Relaxed structures from a DFT study of Co on Ni's site in Ni (Fm-3m)

They can include metastable forms and reference structures, such as a clean host or a free molecule. Learned potentials proposed many of the starting structures, and made any amorphous part.

A periodic cell (CoNi107, net moment 72 μB), relaxed in RPBE:
108
Lattice="0 -10.6589 0 -10.6589 0 0 0 0 -10.6589" pbc="T T T"
Ni 0 -10.654 -10.654
Ni -8.888 -8.882 -10.654
Ni -1.771 -8.882 -10.654
Ni 0 -7.111 -10.654
Ni -8.888 -10.654 -8.882
Ni -1.771 -10.654 -8.882
Ni -7.102 -8.882 -8.882
Ni -3.557 -8.882 -8.882
Co 0 -8.882 -8.882
Ni -8.888 -7.111 -8.882
Ni -5.329 -7.105 -8.882
Ni -1.771 -7.111 -8.882
Ni -7.102 -5.326 -8.882
Ni -3.557 -5.326 -8.882
Ni 0 -5.326 -8.882
Ni -8.882 -3.553 -8.882
Ni -5.329 -3.553 -8.882
Ni -1.777 -3.553 -8.882
Ni -7.102 -1.78 -8.882
Ni -3.557 -1.78 -8.882
Ni 0 -1.78 -8.882
Ni -5.329 -0.001 -8.882
Ni 0 -10.654 -7.111
Ni -8.888 -8.882 -7.111
Ni -5.329 -8.882 -7.105
Ni -1.771 -8.882 -7.111
Ni -7.108 -7.107 -7.107
Ni -3.551 -7.107 -7.107
Ni 0 -7.111 -7.111
Ni -8.883 -5.331 -7.107
Ni -5.329 -5.33 -7.105
Ni -1.775 -5.331 -7.107
Ni -7.107 -3.553 -7.105
Ni -3.552 -3.553 -7.105
Ni 0 -3.553 -7.105
Ni -8.883 -1.775 -7.107
Ni -5.329 -1.776 -7.105
Ni -1.775 -1.775 -7.107
Ni -7.108 0.001 -7.107
Ni -3.551 0.001 -7.107
Ni -7.102 -8.882 -5.326
Ni -3.557 -8.882 -5.326
Ni 0 -8.882 -5.326
Ni -8.883 -7.107 -5.331
Ni -5.329 -7.105 -5.33
Ni -1.775 -7.107 -5.331
Ni -7.107 -5.33 -5.33
Ni -3.552 -5.33 -5.33
Ni 0 -5.326 -5.326
Ni -8.882 -3.553 -5.33
Ni -5.329 -3.553 -5.33
Ni -1.777 -3.553 -5.33
Ni -7.107 -1.776 -5.33
Ni -3.552 -1.776 -5.33
Ni 0 -1.78 -5.326
Ni -8.883 0.001 -5.331
Ni -5.329 -0.001 -5.33
Ni -1.775 0.001 -5.331
Ni -8.882 -8.882 -3.553
Ni -5.329 -8.882 -3.553
Ni -1.777 -8.882 -3.553
Ni -7.107 -7.105 -3.553
Ni -3.552 -7.105 -3.553
Ni 0 -7.105 -3.553
Ni -8.882 -5.33 -3.553
Ni -5.329 -5.33 -3.553
Ni -1.777 -5.33 -3.553
Ni -7.106 -3.553 -3.553
Ni -3.553 -3.553 -3.553
Ni 0 -3.553 -3.553
Ni -8.882 -1.776 -3.553
Ni -5.329 -1.776 -3.553
Ni -1.777 -1.776 -3.553
Ni -7.107 -0.001 -3.553
Ni -3.552 -0.001 -3.553
Ni 0 -0.001 -3.553
Ni -7.102 -8.882 -1.78
Ni -3.557 -8.882 -1.78
Ni 0 -8.882 -1.78
Ni -8.883 -7.107 -1.775
Ni -5.329 -7.105 -1.776
Ni -1.775 -7.107 -1.775
Ni -7.107 -5.33 -1.776
Ni -3.552 -5.33 -1.776
Ni 0 -5.326 -1.78
Ni -8.882 -3.553 -1.776
Ni -5.329 -3.553 -1.776
Ni -1.777 -3.553 -1.776
Ni -7.107 -1.776 -1.776
Ni -3.552 -1.776 -1.776
Ni 0 -1.78 -1.78
Ni -8.883 0.001 -1.775
Ni -5.329 -0.001 -1.776
Ni -1.775 0.001 -1.775
Ni -5.329 -8.882 -0.001
Ni -7.108 -7.107 0.001
Ni -3.551 -7.107 0.001
Ni -8.883 -5.331 0.001
Ni -5.329 -5.33 -0.001
Ni -1.775 -5.331 0.001
Ni -7.107 -3.553 -0.001
Ni -3.552 -3.553 -0.001
Ni 0 -3.553 -0.001
Ni -8.883 -1.775 0.001
Ni -5.329 -1.776 -0.001
Ni -1.775 -1.775 0.001
Ni -7.108 0.001 0.001
Ni -3.551 0.001 0.001

A periodic cell (CoNi107, net moment 68.6 μB), relaxed in PBEsol:
108
Lattice="0 -10.388 0 -10.388 0 0 0 0 -10.388" pbc="T T T"
Ni 0 -10.383 -10.383
Ni -8.661 -8.657 -10.383
Ni -1.727 -8.657 -10.383
Ni 0 -6.93 -10.383
Ni -8.661 -10.383 -8.657
Ni -1.727 -10.383 -8.657
Ni -6.922 -8.657 -8.657
Ni -3.466 -8.657 -8.657
Co 0 -8.657 -8.657
Ni -8.661 -6.93 -8.657
Ni -5.194 -6.925 -8.657
Ni -1.727 -6.93 -8.657
Ni -6.923 -5.192 -8.657
Ni -3.465 -5.192 -8.657
Ni 0 -5.191 -8.657
Ni -8.656 -3.463 -8.657
Ni -5.194 -3.463 -8.657
Ni -1.732 -3.463 -8.657
Ni -6.923 -1.734 -8.657
Ni -3.465 -1.734 -8.657
Ni 0 -1.735 -8.657
Ni -5.194 -0.001 -8.657
Ni 0 -10.383 -6.93
Ni -8.661 -8.657 -6.93
Ni -5.194 -8.657 -6.925
Ni -1.727 -8.657 -6.93
Ni -6.926 -6.926 -6.926
Ni -3.462 -6.926 -6.926
Ni 0 -6.93 -6.93
Ni -8.658 -5.195 -6.926
Ni -5.194 -5.195 -6.925
Ni -1.73 -5.195 -6.926
Ni -6.926 -3.463 -6.925
Ni -3.462 -3.463 -6.925
Ni 0 -3.463 -6.925
Ni -8.658 -1.73 -6.926
Ni -5.194 -1.731 -6.925
Ni -1.73 -1.73 -6.926
Ni -6.926 0.001 -6.926
Ni -3.462 0.001 -6.926
Ni -6.923 -8.657 -5.192
Ni -3.465 -8.657 -5.192
Ni 0 -8.657 -5.191
Ni -8.658 -6.926 -5.195
Ni -5.194 -6.925 -5.195
Ni -1.73 -6.926 -5.195
Ni -6.926 -5.195 -5.195
Ni -3.462 -5.195 -5.195
Ni 0 -5.192 -5.192
Ni -8.656 -3.463 -5.195
Ni -5.194 -3.463 -5.194
Ni -1.732 -3.463 -5.195
Ni -6.926 -1.731 -5.195
Ni -3.462 -1.731 -5.195
Ni 0 -1.734 -5.192
Ni -8.658 0.001 -5.195
Ni -5.194 0 -5.195
Ni -1.73 0.001 -5.195
Ni -8.656 -8.657 -3.463
Ni -5.194 -8.657 -3.463
Ni -1.732 -8.657 -3.463
Ni -6.926 -6.925 -3.463
Ni -3.462 -6.925 -3.463
Ni 0 -6.925 -3.463
Ni -8.656 -5.195 -3.463
Ni -5.194 -5.194 -3.463
Ni -1.732 -5.195 -3.463
Ni -6.926 -3.463 -3.463
Ni -3.462 -3.463 -3.463
Ni 0 -3.463 -3.463
Ni -8.656 -1.731 -3.463
Ni -5.194 -1.731 -3.463
Ni -1.732 -1.731 -3.463
Ni -6.926 0 -3.463
Ni -3.462 0 -3.463
Ni 0 -0.001 -3.463
Ni -6.923 -8.657 -1.734
Ni -3.465 -8.657 -1.734
Ni 0 -8.657 -1.735
Ni -8.658 -6.926 -1.73
Ni -5.194 -6.925 -1.731
Ni -1.73 -6.926 -1.73
Ni -6.926 -5.195 -1.731
Ni -3.462 -5.195 -1.731
Ni 0 -5.192 -1.734
Ni -8.656 -3.463 -1.731
Ni -5.194 -3.463 -1.731
Ni -1.732 -3.463 -1.731
Ni -6.926 -1.731 -1.731
Ni -3.462 -1.731 -1.731
Ni 0 -1.734 -1.734
Ni -8.658 0.001 -1.73
Ni -5.194 0 -1.731
Ni -1.73 0.001 -1.73
Ni -5.194 -8.657 -0.001
Ni -6.926 -6.926 0.001
Ni -3.462 -6.926 0.001
Ni -8.658 -5.195 0.001
Ni -5.194 -5.195 0
Ni -1.73 -5.195 0.001
Ni -6.926 -3.463 0
Ni -3.462 -3.463 0
Ni 0 -3.463 -0.001
Ni -8.658 -1.73 0.001
Ni -5.194 -1.731 0
Ni -1.73 -1.73 0.001
Ni -6.926 0.001 0.001
Ni -3.462 0.001 0.001
